Relaxed crystal structures

K2Fe6O9 (P-1), relaxed in r2SCAN+U:
{"group": "P-1", "cell": {"a": 5.293, "b": 5.321, "c": 9.503, "alpha": 82.48, "beta": 79.16, "gamma": 60.68}, "sites": [["K", "2i", 0.3236, 0.3324, 0.0139], ["Fe", "2i", 0.0821, 0.0156, 0.8001], ["Fe", "2i", 0.1614, 0.3295, 0.3633], ["Fe", "2i", 0.4677, 0.3841, 0.6533], ["O", "1a", 0, 0, 0], ["O", "2i", 0.1289, 0.3448, 0.7641], ["O", "2i", 0.231, 0.9807, 0.2725], ["O", "2i", 0.2426, 0.5367, 0.4936], ["O", "2i", 0.4359, 0.6759, 0.7628]]}

K2Fe7O11 (P1), relaxed in r2SCAN+U:
{"group": "P1", "cell": {"a": 5.45, "b": 5.172, "c": 12.185, "alpha": 76.89, "beta": 99.64, "gamma": 119.52}, "sites": [["K", "1a", 0.3333, 0.6667, 0.004], ["K", "1a", 0.6899, 0.3544, 0.9778], ["Fe", "1a", 0.0403, 0.9491, 0.1435], ["Fe", "1a", 0.0202, 0.0501, 0.8326], ["Fe", "1a", 0.258, 0.4865, 0.3035], ["Fe", "1a", 0.6823, 0.2605, 0.2627], ["Fe", "1a", 0.2997, 0.7369, 0.7114], ["Fe", "1a", 0.6859, 0.3693, 0.7219], ["Fe", "1a", 0.7627, 0.3456, 0.4989], ["O", "1a", 0.1307, 0.077, -0.004], ["O", "1a", 0.354, 0.8978, 0.2338], ["O", "1a", 1, 0.2556, 0.1893], ["O", "1a", 0.7094, 0.5879, 0.1528], ["O", "1a", 0.6319, 0.0007, 0.8241], ["O", "1a", 0.0096, 0.6739, 0.8064], ["O", "1a", 0.3674, 0.3987, 0.7535], ["O", "1a", 0.9587, 0.2986, 0.3964], ["O", "1a", 0.537, 0.3987, 0.3674], ["O", "1a", 0.9648, 0.6008, 0.6017], ["O", "1a", 0.5165, 1.075, 0.6064]]}

CsFe2O4 (C2), relaxed in r2SCAN+U:
{"group": "C2", "cell": {"a": 10.387, "b": 5.969, "c": 9.491, "beta": 113.24}, "sites": [["Cs", "4c", 0.2281, 0, 0.1283], ["Fe", "4c", 0.0415, 0.987, 0.69], ["Fe", "4c", 0.0847, 0.4875, 0.199], ["O", "2a", 0, 0.3958, 0], ["O", "2b", 0, 0.883, 0.5], ["O", "4c", 0.0117, 0.7635, 0.2134], ["O", "4c", 0.0378, 0.255, 0.2891], ["O", "4c", 0.2319, 0.0174, 0.7764]]}

CsFeGeO4 (C2), relaxed in r2SCAN+U:
{"group": "C2", "cell": {"a": 10.233, "b": 5.846, "c": 9.48, "beta": 111.15}, "sites": [["Cs", "4c", 0.2154, 0, 0.1126], ["Ge", "4c", 0.0497, 0.9884, 0.6835], ["Fe", "4c", 0.0761, 0.4882, 0.2018], ["O", "2a", 0, 0.4115, 0], ["O", "2b", 0, 0.8791, 0.5], ["O", "4c", -0.0048, 0.777, 0.2103], ["O", "4c", 0.03, 0.2471, 0.3048], ["O", "4c", 0.2318, 0.019, 0.7649]]}

FeVO4 (Cmmm), relaxed in r2SCAN+U:
{"group": "Cmmm", "cell": {"a": 5.92, "b": 16.745, "c": 2.842}, "sites": [["Fe", "4h", 0.2597, 0, 0.5], ["V", "4i", 0, 0.1439, 0], ["O", "2a", 0, 0, 0], ["O", "2b", 0.5, 0, 0], ["O", "4i", 0, 0.2369, 0], ["O", "8q", 0.2061, 0.1165, 0.5]]}

K2Fe5O10 (R3), relaxed in r2SCAN+U:
{"group": "R3", "cell": {"a": 5.123, "c": 25.836}, "sites": [["K", "3a", 0, 0, 0.3333], ["K", "3a", 0, 0, 0.6538], ["Fe", "3a", 0, 0, 0.0694], ["Fe", "3a", 0, 0, 0.9229], ["Fe", "3a", 0, 0, 0.4634], ["Fe", "3a", 0, 0, 0.7916], ["Fe", "3a", 0, 0, 0.2075], ["O", "3a", 0, 0, -0.0029], ["O", "9b", 0.3668, -0.0003, 0.0827], ["O", "9b", 0.6831, 0.0075, 0.1631], ["O", "9b", 0.2884, -0.0018, 0.2462]]}

Fe2V4O13 (C2/m), relaxed in r2SCAN+U:
{"group": "C2/m", "cell": {"a": 20.17, "b": 2.833, "c": 9.746, "beta": 124.31}, "sites": [["Fe", "4i", 0.5625, 0, 0.9568], ["V", "4i", 0.1072, 0, 0.2923], ["V", "4i", 0.6662, 0, 0.8345], ["O", "2a", 0, 0, 0], ["O", "4i", 0.1762, 0, 0.481], ["O", "4i", 0.6363, 0, 0.2015], ["O", "4i", 0.5376, 0, 0.2713], ["O", "4i", 0.1174, 0, 0.9098], ["O", "4i", 0.5987, 0, 0.6452], ["O", "4i", 0.2286, 0, 0.8637]]}

K2Fe6O11 (P1), relaxed in r2SCAN+U:
{"group": "P1", "cell": {"a": 5.152, "b": 5.128, "c": 11.936, "alpha": 80.66, "beta": 100.77, "gamma": 118.3}, "sites": [["K", "1a", 0.335, 0.666, 0.004], ["K", "1a", 0.66, 0.3463, 0.9622], ["Fe", "1a", 0.0538, 0.967, 0.151], ["Fe", "1a", 0.9387, 0.0289, 0.8315], ["Fe", "1a", 0.1698, 0.9321, 0.4313], ["Fe", "1a", 0.4465, 0.6219, 0.2878], ["Fe", "1a", 0.7825, 0.2811, 0.2848], ["Fe", "1a", 0.237, 0.7252, 0.7269], ["O", "1a", 0.0194, -0.0169, -0.0068], ["O", "1a", 0.4299, 0.9566, 0.1925], ["O", "1a", 0.0617, 0.3177, 0.1811], ["O", "1a", 0.7048, 0.6126, 0.1891], ["O", "1a", 0.8097, 0.9397, 0.3743], ["O", "1a", 0.1497, 0.5982, 0.3653], ["O", "1a", 0.4809, 0.2908, 0.3697], ["O", "1a", 0.2491, 0.8658, 0.5847], ["O", "1a", 0.567, 0.9944, 0.8114], ["O", "1a", 0.931, 0.7002, 0.7822], ["O", "1a", 0.247, 0.4026, 0.7984]]}

K2Fe6O11 (P1), relaxed in r2SCAN:
{"group": "P1", "cell": {"a": 5.155, "b": 5.13, "c": 11.798, "alpha": 81.34, "beta": 101.07, "gamma": 119.9}, "sites": [["K", "1a", 0.335, 0.666, 0.004], ["K", "1a", 0.6552, 0.3446, 0.9663], ["Fe", "1a", 0.0598, 0.9743, 0.1495], ["Fe", "1a", 0.939, 0.0289, 0.8279], ["Fe", "1a", 0.1588, 0.9297, 0.4304], ["Fe", "1a", 0.4417, 0.6187, 0.2896], ["Fe", "1a", 0.7746, 0.2872, 0.2842], ["Fe", "1a", 0.2339, 0.728, 0.7245], ["O", "1a", 0.0142, 0.0016, -0.0108], ["O", "1a", 0.4287, 0.9678, 0.188], ["O", "1a", 0.0713, 0.3241, 0.1864], ["O", "1a", 0.7164, 0.6129, 0.1859], ["O", "1a", 0.8015, 0.9399, 0.3718], ["O", "1a", 0.1363, 0.601, 0.3712], ["O", "1a", 0.4754, 0.2778, 0.3712], ["O", "1a", 0.222, 0.8951, 0.5871], ["O", "1a", 0.5652, 0.9955, 0.8044], ["O", "1a", 0.9363, 0.6995, 0.7857], ["O", "1a", 0.2411, 0.3998, 0.789]]}
